Relaxed structures: R32 Ni3Se2(10-11) on Pnma MoO3(100)

4 cells of Ni3Se2(10-11) on 5 of MoO3(100), with [01-1-1] along [02-1]; the film is strained by +3.7% and −1.2% in the plane and −1.0% along its normal. The learned potential PET-MAD placed the film on the substrate, for up to three pairs of terminations. DFT then relaxed up to 6 Å on each side of the interface, with the rest of the substrate held and the rest of the film rigid, and the same atoms of each slab alone.

The interface (30 Mo, 36 Ni, 90 O and 24 Se atoms), relaxed in r2SCAN+rVV10:
180
Lattice="-7.3737 3.9015 0 -3.6869 -7.8029 0 0 0 46.08" pbc="T T F"
O -10.141 -3.789 6.926
O -6.455 -3.789 6.926
O -2.768 -3.789 6.926
O -6.455 0.112 6.926
O -2.768 0.112 6.926
Mo -10.141 -3.619 8.583
Mo -6.454 -3.619 8.583
Mo -2.768 -3.619 8.583
Mo -6.454 0.282 8.583
Mo -2.768 0.282 8.583
O -6.456 -5.787 8.799
O -2.769 -5.787 8.799
O -6.456 -1.886 8.799
O -2.769 -1.886 8.799
O -6.456 2.015 8.799
O -8.299 -3.917 9.124
O -4.612 -3.917 9.124
O -8.299 -0.015 9.124
O -4.612 -0.015 9.124
O -0.925 -0.015 9.124
O -10.143 -3.9 10.961
O -6.456 -3.9 10.961
O -2.77 -3.9 10.961
O -6.456 0.001 10.961
O -2.77 0.001 10.961
O -4.614 -5.923 11.261
O -8.301 -2.022 11.261
O -4.614 -2.022 11.261
O -8.3 1.88 11.261
O -4.614 1.88 11.261
Mo -8.297 -4.194 11.488
Mo -4.61 -4.194 11.488
Mo -8.297 -0.292 11.488
Mo -4.61 -0.292 11.488
Mo -0.923 -0.292 11.488
O -8.296 -4.035 13.153
O -4.609 -4.035 13.153
O -8.296 -0.134 13.153
O -4.609 -0.134 13.153
O -0.922 -0.134 13.153
O -6.452 -5.986 13.748
O -10.139 -2.085 13.748
O -6.452 -2.085 13.748
O -2.765 -2.085 13.748
O -6.452 1.817 13.748
Mo -6.452 -6.152 15.414
Mo -10.139 -2.25 15.414
Mo -6.452 -2.25 15.414
Mo -2.765 -2.25 15.414
Mo -6.452 1.651 15.414
O -10.139 -3.984 15.636
O -6.452 -3.984 15.636
O -2.765 -3.984 15.636
O -6.452 -0.082 15.636
O -2.765 -0.082 15.636
O -4.609 -5.853 15.945
O -8.296 -1.951 15.945
O -4.609 -1.951 15.945
O -0.922 -1.951 15.945
O -4.609 1.95 15.945
O -6.452 -5.852 17.765
O -2.765 -5.852 17.765
O -6.452 -1.95 17.765
O -2.765 -1.95 17.765
O -6.452 1.951 17.765
O -8.296 -3.819 18.073
O -4.609 -3.819 18.073
O -8.296 0.082 18.073
O -4.609 0.082 18.073
O -0.922 0.082 18.073
Mo -4.609 -5.553 18.296
Mo -8.296 -1.651 18.296
Mo -4.609 -1.651 18.296
Mo -0.922 -1.651 18.296
Mo -4.609 2.25 18.296
O -4.609 -5.718 19.962
O -8.296 -1.817 19.962
O -4.609 -1.817 19.962
O -0.922 -1.817 19.962
O -4.609 2.085 19.962
O -10.139 -3.767 20.556
O -6.452 -3.767 20.556
O -2.765 -3.767 20.556
O -6.452 0.134 20.556
O -2.765 0.134 20.556
Mo -10.115 -3.618 22.218
Mo -6.456 -3.619 22.223
Mo -2.773 -3.63 22.216
Mo -6.459 0.291 22.221
Mo -2.782 0.296 22.212
O -6.46 -5.762 22.435
O -6.474 -1.872 22.439
O -2.761 -1.887 22.437
O -6.447 2.039 22.436
O -2.738 -5.766 22.45
O -4.62 0.015 22.732
O -0.914 0.018 22.747
O -8.288 -3.883 22.826
O -4.6 -3.863 22.806
O -8.311 0.043 22.882
O -6.358 0.03 24.503
O -2.839 -0.032 24.451
O -4.607 -5.913 24.592
O -10.11 -3.879 24.596
O -6.495 -3.904 24.643
O -2.763 -3.906 24.887
O -4.649 -2.106 24.922
O -0.917 -1.942 24.92
Mo -0.947 -0.169 24.965
Mo -4.628 -4.243 25.115
O -8.234 -1.895 25.056
Mo -4.593 -0.359 25.078
Mo -8.214 -0.142 25.119
Mo -8.313 -4.117 25.203
O -4.604 1.934 25.197
O -1.227 0.233 26.577
O -4.86 -4.533 26.805
O -4.472 -0.355 26.804
O -7.75 0.212 26.76
O -8.463 -3.762 26.9
Ni -5.461 -4.887 28.613
Ni -9.245 -3.209 28.601
Ni -3.96 -0.85 28.583
Ni -7.549 0.688 28.587
Se -3.638 1.535 28.584
Se -5.657 -2.514 28.652
Se -9.441 -0.792 28.724
Se -7.423 3.12 28.683
Ni -1.89 0.402 29.613
Ni -3.781 -3.46 29.697
Ni -7.512 -1.613 29.697
Ni -5.563 2.25 29.688
Se -2.856 -1.51 30.623
Ni -6.943 -5.488 30.71
Se -4.616 -5.494 30.715
Ni -10.666 -3.598 30.688
Se -8.325 -3.573 30.745
Ni -5.203 -1.573 30.721
Ni -8.887 0.355 30.704
Se -6.533 0.361 30.701
Se -3.836 1.311 32.749
Se -7.536 3.259 32.748
Ni -5.634 -5.001 32.781
Ni -9.337 -3.047 32.783
Se -5.681 -2.591 32.759
Ni -3.804 -1.089 32.772
Se -9.374 -0.633 32.751
Ni -7.504 0.866 32.782
Ni -3.825 -3.509 33.814
Ni -7.511 -1.559 33.814
Ni -1.981 0.392 33.814
Ni -5.668 2.343 33.814
Ni -7.036 -5.491 34.844
Se -4.661 -5.484 34.846
Ni -10.723 -3.541 34.844
Se -8.348 -3.533 34.846
Ni -5.193 -1.59 34.844
Se -2.818 -1.582 34.846
Ni -8.88 0.361 34.844
Se -6.505 0.369 34.846
Ni -5.622 -5.01 36.89
Ni -9.308 -3.06 36.89
Se -5.747 -2.584 36.877
Ni -3.778 -1.109 36.89
Se -9.434 -0.633 36.877
Ni -7.465 0.842 36.89
Se -3.904 1.317 36.877
Se -7.59 3.268 36.877
Ni -3.9 -3.483 37.982
Ni -7.587 -1.533 37.982
Ni -2.057 0.418 37.982
Ni -5.744 2.369 37.982
Ni -7.112 -5.308 38.807
Ni -10.799 -3.357 38.807
Ni -5.269 -1.406 38.807
Ni -8.955 0.544 38.807
Se -4.817 -5.447 39.088
Se -8.504 -3.496 39.088
Se -2.974 -1.545 39.088
Se -6.661 0.406 39.088

The strained slab of R32 Ni3Se2(10-11) alone (36 Ni and 24 Se atoms), relaxed in r2SCAN+rVV10:
60
Lattice="-7.3737 3.9015 0 -3.6869 -7.8029 0 0 0 24" pbc="T T F"
Se -5.564 -2.462 6.718
Se -9.251 -0.512 6.718
Se -3.721 1.439 6.718
Se -7.408 3.39 6.718
Ni -5.66 -4.806 6.991
Ni -9.347 -2.855 6.991
Ni -3.817 -0.904 6.991
Ni -7.504 1.047 6.991
Ni -3.74 -3.438 7.835
Ni -7.427 -1.487 7.835
Ni -1.896 0.463 7.835
Ni -5.583 2.414 7.835
Ni -7.007 -5.485 8.911
Se -4.601 -5.442 8.922
Ni -10.693 -3.534 8.911
Se -8.288 -3.491 8.922
Ni -5.163 -1.584 8.911
Se -2.758 -1.54 8.922
Ni -8.85 0.367 8.911
Se -6.445 0.41 8.922
Se -5.656 -2.593 10.95
Se -9.343 -0.642 10.95
Se -3.813 1.309 10.95
Se -7.5 3.259 10.95
Ni -5.622 -5.002 10.98
Ni -9.308 -3.051 10.98
Ni -3.778 -1.101 10.98
Ni -7.465 0.85 10.98
Ni -3.794 -3.508 12.017
Ni -7.481 -1.557 12.017
Ni -1.95 0.394 12.017
Ni -5.637 2.344 12.017
Ni -7.005 -5.49 13.047
Se -4.631 -5.482 13.049
Ni -10.692 -3.539 13.047
Se -8.318 -3.531 13.049
Ni -5.162 -1.588 13.047
Se -2.787 -1.581 13.049
Ni -8.849 0.362 13.047
Se -6.474 0.37 13.049
Ni -5.591 -5.009 15.094
Ni -9.278 -3.058 15.094
Se -5.716 -2.583 15.08
Ni -3.748 -1.108 15.094
Se -9.403 -0.632 15.08
Ni -7.434 0.843 15.094
Se -3.873 1.319 15.08
Se -7.56 3.27 15.08
Ni -3.869 -3.482 16.185
Ni -7.556 -1.531 16.185
Ni -2.026 0.419 16.185
Ni -5.713 2.37 16.185
Ni -7.081 -5.306 17.011
Ni -10.768 -3.356 17.011
Ni -5.238 -1.405 17.011
Ni -8.925 0.546 17.011
Se -4.787 -5.445 17.291
Se -8.473 -3.494 17.291
Se -2.943 -1.544 17.291
Se -6.63 0.407 17.291
